Relaxed structures: Fm-3m ScB12(111) on Pmmn Cu3Al(100)

2 cells of ScB12(111) on 2 of Cu3Al(100), with [10-1] along [010]; the film is strained by −0.7% and −2.6% in the plane and +0.3% along its normal. The learned potential PET-MAD placed the film on the substrate, for up to three pairs of terminations. DFT then relaxed up to 6 Å on each side of the interface, with the rest of the substrate held and the rest of the film rigid, and the same atoms of each slab alone.

The interface (12 Al, 72 B, 36 Cu and 6 Sc atoms), relaxed in r2SCAN+rVV10:
126
Lattice="0 5.0961 0 -8.9964 0 0 0 0 38.4" pbc="T T F"
Al -5.239 2.546 7.424
Al -0.741 2.546 7.424
Cu -7.488 1.272 7.516
Cu -2.99 1.272 7.516
Cu -7.492 3.82 7.517
Cu -2.994 3.82 7.517
Cu -5.243 5.094 7.516
Cu -0.745 5.094 7.516
Al -8.262 0 9.58
Al -3.764 0 9.58
Cu -6.018 1.283 9.59
Cu -1.52 1.283 9.59
Cu -8.276 2.546 9.594
Cu -3.778 2.546 9.594
Cu -6.02 3.812 9.588
Cu -1.522 3.812 9.588
Cu -7.493 1.27 11.66
Cu -2.995 1.27 11.66
Al -5.253 2.549 11.662
Al -0.755 2.549 11.662
Cu -7.493 3.824 11.66
Cu -2.994 3.824 11.66
Cu -5.249 5.095 11.657
Cu -0.75 5.095 11.657
Cu -6.031 1.28 13.737
Cu -1.533 1.275 13.723
Cu -8.258 2.544 13.726
Cu -3.76 2.547 13.749
Cu -6.031 3.812 13.738
Cu -1.533 3.828 13.727
Al -8.271 5.091 13.765
Al -3.786 5.095 13.75
Cu -0.765 0.004 15.847
Cu -7.468 1.26 15.837
Cu -2.968 1.268 15.819
Al -5.245 2.54 15.828
Al -0.752 2.548 15.754
Cu -7.472 3.815 15.837
Cu -2.972 3.808 15.828
Cu -5.272 5.088 15.826
Cu -8.329 2.513 17.788
Al -3.74 5.091 17.787
Al -8.351 0.003 17.871
Cu -6.053 1.283 17.947
Cu -1.543 1.303 17.945
Cu -3.849 2.56 17.916
Cu -1.547 3.811 17.933
Cu -6.051 3.824 17.958
B -4.47 0.993 19.547
B -8.955 3.54 19.518
B -2.92 1.758 19.603
B -7.418 4.324 19.624
B -7.418 0.934 19.689
B -8.898 1.775 19.694
B -2.924 3.48 19.661
B -4.417 4.308 19.686
B -1.49 0.921 20.037
B -5.968 1.776 19.983
B -5.992 3.477 20.044
B -1.458 4.314 19.977
B -2.198 2.485 21.092
B -6.694 5.026 21.107
B -5.119 0.839 21.208
B -0.612 3.366 21.191
B -0.644 1.683 21.285
B -5.127 4.244 21.282
Sc -7.216 2.509 21.991
Sc -2.724 5.068 21.976
B -0.135 0.826 22.616
B -4.632 1.649 22.594
B -3.109 2.509 22.564
B -4.625 3.385 22.616
B -0.13 4.184 22.586
B -7.609 5.053 22.568
B -7.115 0.829 24.041
B -4.136 0.79 24.04
B -1.163 0.831 24.035
B -5.658 1.646 24.034
B -2.616 1.641 24.038
B -8.64 1.684 24.043
B -8.634 3.338 24.04
B -5.661 3.379 24.035
B -2.617 3.377 24.041
B -7.114 4.189 24.038
B -4.142 4.232 24.043
B -1.16 4.194 24.034
B -8.123 0.831 25.491
B -3.624 1.641 25.488
B -5.152 2.514 25.486
B -3.624 3.379 25.491
B -8.122 4.189 25.488
B -0.654 5.062 25.486
Sc -1.138 2.511 26.181
Sc -5.637 5.059 26.181
B -3.141 0.83 26.863
B -7.63 1.638 26.867
B -6.114 2.52 26.864
B -7.639 3.378 26.863
B -3.132 4.186 26.867
B -1.616 5.068 26.864
B -7.129 0.78 28.311
B -4.157 0.826 28.295
B -1.099 0.829 28.308
B -8.641 1.643 28.309
B -5.61 1.64 28.302
B -2.631 1.674 28.318
B -2.631 3.328 28.311
B -8.655 3.374 28.295
B -5.597 3.377 28.308
B -7.129 4.222 28.318
B -4.143 4.191 28.309
B -1.112 4.188 28.302
B -2.098 0.808 29.768
B -6.633 1.649 29.759
B -8.104 2.537 29.753
B -6.596 3.356 29.768
B -2.134 4.197 29.759
B -3.606 5.085 29.753
Sc -4.126 2.508 30.268
Sc -8.625 5.056 30.268
B -6.075 0.75 31.018
B -1.533 1.708 31.024
B -0.174 2.54 31.019
B -1.577 3.298 31.018
B -6.032 4.256 31.024
B -4.673 5.088 31.019

The strained slab of Fm-3m ScB12(111) alone (72 B and 6 Sc atoms), relaxed in r2SCAN+rVV10:
78
Lattice="0 5.0961 0 -8.9964 0 0 0 0 25.6" pbc="T T F"
B -2.858 1.966 7.047
B -7.357 4.514 7.047
B -4.367 1.233 7.082
B -8.866 3.781 7.081
B -1.506 1.101 7.409
B -7.454 1.168 7.355
B -8.829 2.064 7.43
B -6.004 3.649 7.409
B -2.956 3.716 7.355
B -4.331 4.613 7.43
B -5.902 1.814 7.493
B -1.404 4.363 7.493
B -6.683 0.102 8.644
B -2.185 2.649 8.643
B -5.003 0.788 8.662
B -0.505 3.336 8.662
B -0.747 1.631 8.823
B -5.245 4.179 8.823
Sc -2.728 0.034 9.522
Sc -7.226 2.582 9.522
B -7.622 0.055 10.111
B -4.574 1.624 10.119
B -3.124 2.603 10.111
B -0.076 4.172 10.119
B -0.208 0.812 10.163
B -4.706 3.36 10.163
B -4.145 0.812 11.581
B -7.124 0.851 11.582
B -1.172 0.854 11.576
B -8.649 1.707 11.585
B -5.667 1.669 11.575
B -2.625 1.663 11.579
B -8.643 3.361 11.581
B -5.67 3.402 11.576
B -2.626 3.399 11.582
B -7.123 4.211 11.579
B -1.169 4.217 11.575
B -4.151 4.255 11.585
B -8.132 0.854 13.032
B -3.633 1.664 13.03
B -5.161 2.537 13.027
B -3.633 3.402 13.032
B -8.131 4.212 13.03
B -0.663 5.085 13.027
Sc -1.147 2.534 13.722
Sc -5.646 5.082 13.722
B -3.15 0.853 14.404
B -7.639 1.661 14.408
B -6.123 2.543 14.405
B -7.648 3.401 14.404
B -3.141 4.209 14.408
B -1.625 5.091 14.405
B -4.166 0.849 15.836
B -1.107 0.852 15.85
B -5.619 1.663 15.844
B -8.664 3.397 15.836
B -5.606 3.4 15.85
B -1.121 4.211 15.844
B -7.138 0.803 15.852
B -8.65 1.666 15.85
B -2.64 1.696 15.859
B -2.64 3.351 15.852
B -7.138 4.244 15.859
B -4.152 4.214 15.85
B -3.615 0.011 17.294
B -2.107 0.83 17.309
B -6.641 1.671 17.3
B -8.113 2.559 17.294
B -6.605 3.378 17.309
B -2.143 4.22 17.3
Sc -4.135 2.531 17.809
Sc -8.633 5.079 17.809
B -4.682 0.015 18.56
B -6.084 0.773 18.559
B -1.542 1.731 18.565
B -0.183 2.563 18.56
B -1.586 3.321 18.559
B -6.04 4.279 18.565

The interface (12 Al, 72 B, 36 Cu and 6 Sc atoms), relaxed in r2SCAN+rVV10:
126
Lattice="0 5.0961 0 -8.9964 0 0 0 0 38.4" pbc="T T F"
Al -5.239 2.546 7.312
Al -0.741 2.546 7.312
Cu -7.488 1.272 7.404
Cu -2.99 1.272 7.404
Cu -7.492 3.82 7.405
Cu -2.994 3.82 7.405
Cu -5.243 5.094 7.404
Cu -0.745 5.094 7.404
Al -8.262 0 9.468
Al -3.764 0 9.468
Cu -6.018 1.283 9.478
Cu -1.52 1.283 9.478
Cu -8.276 2.546 9.482
Cu -3.778 2.546 9.482
Cu -6.02 3.812 9.476
Cu -1.522 3.812 9.476
Cu -7.493 1.27 11.548
Cu -2.995 1.27 11.548
Cu -7.493 3.824 11.548
Cu -2.994 3.824 11.548
Cu -5.249 5.095 11.545
Cu -0.75 5.095 11.545
Al -5.253 2.549 11.55
Al -0.755 2.549 11.55
Al -8.265 0.001 13.632
Cu -6.017 1.278 13.627
Cu -1.524 1.28 13.626
Cu -8.26 2.548 13.643
Cu -3.752 2.547 13.63
Cu -6.018 3.817 13.628
Cu -1.524 3.814 13.626
Al -3.758 5.094 13.656
Cu -5.231 0.001 15.731
Cu -7.466 1.276 15.706
Cu -2.986 1.263 15.737
Al -5.221 2.549 15.706
Al -0.724 2.547 15.732
Cu -7.469 3.823 15.706
Cu -2.985 3.833 15.739
Cu -0.773 5.095 15.688
Al -8.314 0.005 17.685
Cu -6.018 1.301 17.789
Cu -1.507 1.264 17.797
Cu -3.787 2.548 17.792
Cu -6.019 3.793 17.789
Cu -1.503 3.83 17.799
Cu -8.254 2.552 17.989
Al -3.785 5.095 17.983
B -7.279 0.868 19.496
B -2.784 1.691 19.487
B -1.276 2.545 19.501
B -2.78 3.404 19.491
B -7.285 4.229 19.493
B -5.786 5.092 19.486
Sc -5.292 2.538 20.324
Sc -0.785 5.085 20.34
B -3.286 0.865 20.867
B -7.777 1.681 20.88
B -0.302 2.543 20.879
B -7.784 3.413 20.875
B -3.28 4.226 20.873
B -4.803 5.091 20.869
B -8.291 0.816 22.327
B -5.316 0.857 22.324
B -2.272 0.853 22.314
B -6.771 1.671 22.333
B -3.795 1.714 22.323
B -0.816 1.669 22.323
B -6.771 3.404 22.321
B -3.796 3.363 22.323
B -0.819 3.4 22.334
B -5.314 4.22 22.319
B -2.274 4.215 22.331
B -8.293 4.261 22.328
B -2.78 0 23.772
B -4.309 0.865 23.773
B -8.807 1.67 23.773
B -7.277 2.544 23.776
B -8.804 3.414 23.778
B -4.306 4.217 23.77
Sc -2.304 2.542 24.462
Sc -6.803 5.09 24.462
B -0.295 0.865 25.156
B -4.798 1.672 25.156
B -6.321 2.544 25.154
B -4.793 3.413 25.156
B -0.3 4.22 25.156
B -1.823 5.092 25.154
B -5.305 0.821 26.606
B -8.277 0.862 26.601
B -2.326 0.86 26.607
B -6.825 1.672 26.604
B -3.783 1.677 26.6
B -0.8 1.715 26.609
B -6.824 3.408 26.607
B -3.779 3.41 26.601
B -0.807 3.369 26.606
B -8.281 4.225 26.6
B -2.326 4.22 26.604
B -5.299 4.263 26.609
B -5.843 1.697 28.022
B -1.345 4.245 28.022
B -1.293 0.887 28.072
B -4.301 2.529 28.062
B -5.791 3.435 28.072
B -8.8 5.077 28.062
Sc -8.312 2.542 28.633
Sc -3.814 5.09 28.633
B -6.359 0.854 29.358
B -1.861 3.402 29.358
B -7.87 0.009 29.503
B -1.74 1.691 29.506
B -3.372 2.557 29.503
B -6.238 4.239 29.506
B -5.483 0.424 30.76
B -2.555 0.572 30.803
B -7.173 1.379 30.765
B -4.067 1.372 30.821
B -0.985 2.972 30.76
B -7.054 3.12 30.803
B -8.565 3.92 30.821
B -2.675 3.927 30.765
B -8.562 0.494 31.139
B -4.064 3.042 31.139
B -1.08 1.315 31.151
B -5.578 3.863 31.151

The strained slab of Fm-3m ScB12(111) alone (72 B and 6 Sc atoms), relaxed in r2SCAN+rVV10:
78
Lattice="0 5.0961 0 -8.9964 0 0 0 0 25.6" pbc="T T F"
B -2.712 3.422 7.032
B -7.169 4.19 7.021
B -7.32 0.677 7.063
B -2.763 1.831 7.052
B -1.356 2.595 7.055
B -5.863 5.09 7.06
Sc -0.82 0.005 7.675
Sc -5.292 2.553 7.677
B -3.337 0.906 8.269
B -7.876 1.622 8.272
B -0.284 2.621 8.304
B -7.699 3.314 8.302
B -3.246 4.303 8.301
B -4.789 5.076 8.301
B -8.308 0.788 9.74
B -2.285 0.837 9.688
B -5.327 0.906 9.706
B -0.814 1.647 9.696
B -6.795 1.717 9.681
B -3.809 1.744 9.735
B -3.846 3.398 9.702
B -8.345 4.228 9.69
B -6.791 3.442 9.798
B -0.854 3.379 9.792
B -2.304 4.206 9.795
B -5.342 4.27 9.789
B -2.788 0.044 11.193
B -4.338 0.878 11.177
B -8.823 1.658 11.176
B -7.286 2.518 11.194
B -8.799 3.41 11.194
B -4.287 4.224 11.195
Sc -2.309 2.547 11.881
Sc -6.807 5.095 11.881
B -1.827 0.001 12.573
B -0.299 0.87 12.576
B -4.803 1.677 12.575
B -6.325 2.549 12.573
B -4.797 3.418 12.576
B -0.304 4.225 12.575
B -5.309 0.826 14.026
B -8.281 0.867 14.02
B -2.33 0.865 14.027
B -6.829 1.677 14.024
B -3.787 1.682 14.02
B -0.804 1.72 14.029
B -6.828 3.413 14.027
B -3.783 3.415 14.02
B -0.811 3.374 14.026
B -8.285 4.23 14.02
B -2.33 4.225 14.024
B -5.303 4.268 14.029
B -5.847 1.702 15.442
B -1.349 4.25 15.442
B -1.297 0.892 15.492
B -4.306 2.534 15.481
B -5.795 3.44 15.492
B -8.804 5.082 15.481
Sc -8.316 2.547 16.052
Sc -3.818 5.095 16.052
B -6.363 0.859 16.777
B -1.865 3.407 16.777
B -7.874 0.014 16.922
B -1.744 1.696 16.925
B -3.376 2.562 16.922
B -6.242 4.244 16.925
B -5.487 0.429 18.18
B -2.559 0.577 18.223
B -7.177 1.384 18.184
B -4.071 1.377 18.241
B -0.989 2.977 18.18
B -7.058 3.125 18.223
B -8.569 3.925 18.241
B -2.679 3.932 18.184
B -8.566 0.499 18.558
B -1.084 1.32 18.57
B -4.068 3.047 18.558
B -5.582 3.868 18.57
